Relaxed structures from a DFT study of Sc on Ga's site at the intrinsic stacking fault on (111) in GaN (F-43m)

They can include metastable forms and reference structures, such as a clean host or a free molecule. Learned potentials proposed many of the starting structures, and made any amorphous part.

A guest at one site (Ga95N96Sc), relaxed in r2SCAN:
192
Lattice="9.543 -5.5097 0 0 11.0193 0 0 0 20.7713" pbc="T T T"
Ga 4.768 -2.751 0
Sc 0 0.001 0.002
Ga 6.362 0.001 0.003
Ga 4.775 2.758 0
Ga 0 5.506 0.001
Ga 3.181 5.511 0.003
N 4.773 -2.754 1.951
N 7.953 -2.751 1.952
N 3.182 -0.001 1.952
N 6.362 0.001 1.954
N 1.589 2.758 1.952
N 4.77 2.755 1.951
N 7.95 2.756 1.952
N 0 5.512 1.951
N 3.181 5.511 1.954
N 6.361 5.509 1.952
N 1.593 8.265 1.952
N 0 0.001 2.061
Ga 6.363 -3.673 2.599
Ga 1.601 -0.923 2.63
Ga 4.773 -0.919 2.601
Ga 7.953 -0.915 2.601
Ga 3.18 1.837 2.599
Ga 6.359 1.837 2.601
Ga 0 1.851 2.63
Ga 1.59 4.595 2.601
Ga 4.77 4.591 2.601
Ga 7.941 4.586 2.63
Ga 0 7.349 2.599
Ga 3.183 7.347 2.601
N 6.364 -3.673 4.55
N 3.179 1.837 4.55
N 0 7.349 4.55
N 1.6 -0.923 4.573
N 4.773 -0.919 4.551
N 7.953 -0.914 4.551
N 0 1.849 4.573
N 6.359 1.837 4.551
N 1.59 4.595 4.551
N 4.769 4.591 4.551
N 7.943 4.587 4.573
N 3.184 7.347 4.551
Ga 7.952 -4.59 5.204
Ga 3.189 -1.84 5.208
Ga 6.364 -1.836 5.197
Ga 1.591 0.92 5.204
Ga 4.77 0.918 5.197
Ga 7.952 0.922 5.197
Ga 0 3.683 5.208
Ga 3.178 3.674 5.197
Ga 6.354 3.67 5.208
Ga 1.591 6.432 5.197
Ga 4.773 6.427 5.197
Ga 0 9.184 5.204
N 6.363 -1.836 7.146
N 4.771 0.919 7.146
N 7.952 0.921 7.146
N 3.18 3.674 7.146
N 1.591 6.43 7.146
N 4.772 6.428 7.146
N 7.952 -4.59 7.152
N 3.185 -1.837 7.154
N 1.591 0.92 7.152
N 0 3.679 7.154
N 6.358 3.672 7.154
N 0 9.183 7.152
Ga 4.775 -2.755 7.798
Ga 7.953 -2.753 7.797
Ga 0 0.001 7.798
Ga 3.182 0 7.797
Ga 6.362 0.001 7.794
Ga 1.59 2.757 7.797
Ga 4.768 2.754 7.798
Ga 7.951 2.756 7.797
Ga 0 5.515 7.798
Ga 3.181 5.511 7.794
Ga 6.361 5.51 7.797
Ga 1.591 8.266 7.797
N 4.773 -2.754 9.743
N 7.952 -2.753 9.743
N 0 0.001 9.744
N 3.181 0.001 9.743
N 6.362 0.001 9.741
N 1.591 2.756 9.743
N 4.77 2.755 9.743
N 7.952 2.756 9.743
N 0 5.512 9.743
N 3.181 5.511 9.741
N 6.361 5.511 9.743
N 1.591 8.265 9.743
Ga 7.952 -4.59 10.388
Ga 3.181 -1.836 10.386
Ga 6.362 -1.835 10.389
Ga 1.591 0.92 10.388
Ga 4.772 0.919 10.389
Ga 7.952 0.919 10.389
Ga 0 3.675 10.386
Ga 3.181 3.675 10.389
Ga 6.362 3.674 10.386
Ga 1.591 6.429 10.389
Ga 4.771 6.429 10.389
Ga 0 9.184 10.388
N 7.952 -4.59 12.334
N 3.18 -1.835 12.332
N 6.361 -1.835 12.335
N 1.59 0.919 12.334
N 4.772 0.92 12.335
N 7.952 0.919 12.335
N 0 3.673 12.332
N 3.181 3.675 12.335
N 6.363 3.675 12.332
N 1.591 6.428 12.335
N 4.771 6.429 12.335
N 0 9.184 12.334
Ga 4.769 -2.752 12.976
Ga 7.952 -2.754 12.977
Ga 0 0.001 12.977
Ga 3.181 0.001 12.977
Ga 6.362 0.001 12.981
Ga 1.59 2.756 12.977
Ga 4.774 2.757 12.976
Ga 7.952 2.756 12.977
Ga 0 5.508 12.976
Ga 3.181 5.511 12.981
Ga 6.362 5.511 12.977
Ga 1.59 8.266 12.977
N 4.766 -2.75 14.924
N 7.952 -2.754 14.925
N 0 0.001 14.926
N 3.181 0.002 14.925
N 6.362 0.001 14.93
N 1.591 2.755 14.925
N 4.777 2.759 14.924
N 7.953 2.756 14.925
N 0 5.504 14.924
N 3.181 5.511 14.93
N 6.362 5.512 14.925
N 1.589 8.265 14.925
Ga 6.356 -3.668 15.564
Ga 1.59 -0.917 15.572
Ga 4.769 -0.915 15.575
Ga 7.952 -0.92 15.575
Ga 0 1.838 15.572
Ga 3.187 1.841 15.564
Ga 6.364 1.839 15.575
Ga 1.591 4.59 15.575
Ga 4.773 4.594 15.575
Ga 7.952 4.593 15.572
Ga 0 7.34 15.564
Ga 3.178 7.348 15.575
N 6.346 -3.663 17.507
N 1.589 -0.916 17.522
N 4.767 -0.913 17.525
N 7.951 -0.923 17.525
N 0 1.836 17.522
N 3.196 1.847 17.507
N 6.367 1.839 17.525
N 1.592 4.587 17.525
N 4.776 4.596 17.525
N 7.954 4.594 17.522
N 0 7.329 17.507
N 3.175 7.349 17.525
Ga 7.932 -4.578 18.15
Ga 3.178 -1.834 18.173
Ga 6.356 -1.833 18.171
Ga 1.611 0.931 18.15
Ga 4.776 0.924 18.171
Ga 7.954 0.913 18.171
Ga 0 3.671 18.173
Ga 3.187 3.677 18.171
Ga 6.365 3.676 18.173
Ga 1.589 6.423 18.171
Ga 4.766 6.433 18.171
Ga 0 9.16 18.15
N 7.866 -4.541 20.087
N 3.178 -1.834 20.125
N 6.347 -1.822 20.121
N 4.79 0.926 20.121
N 7.949 0.9 20.121
N 1.676 0.969 20.087
N 0 3.671 20.125
N 3.196 3.687 20.121
N 6.365 3.676 20.125
N 1.594 6.409 20.121
N 4.753 6.436 20.121
N 0 9.085 20.087
Ga 7.933 -2.732 20.768
Ga 3.209 0.008 20.768
Ga 7.944 2.728 20.768
Ga 1.61 2.777 20.768
Ga 6.334 5.517 20.768
Ga 1.599 8.238 20.768
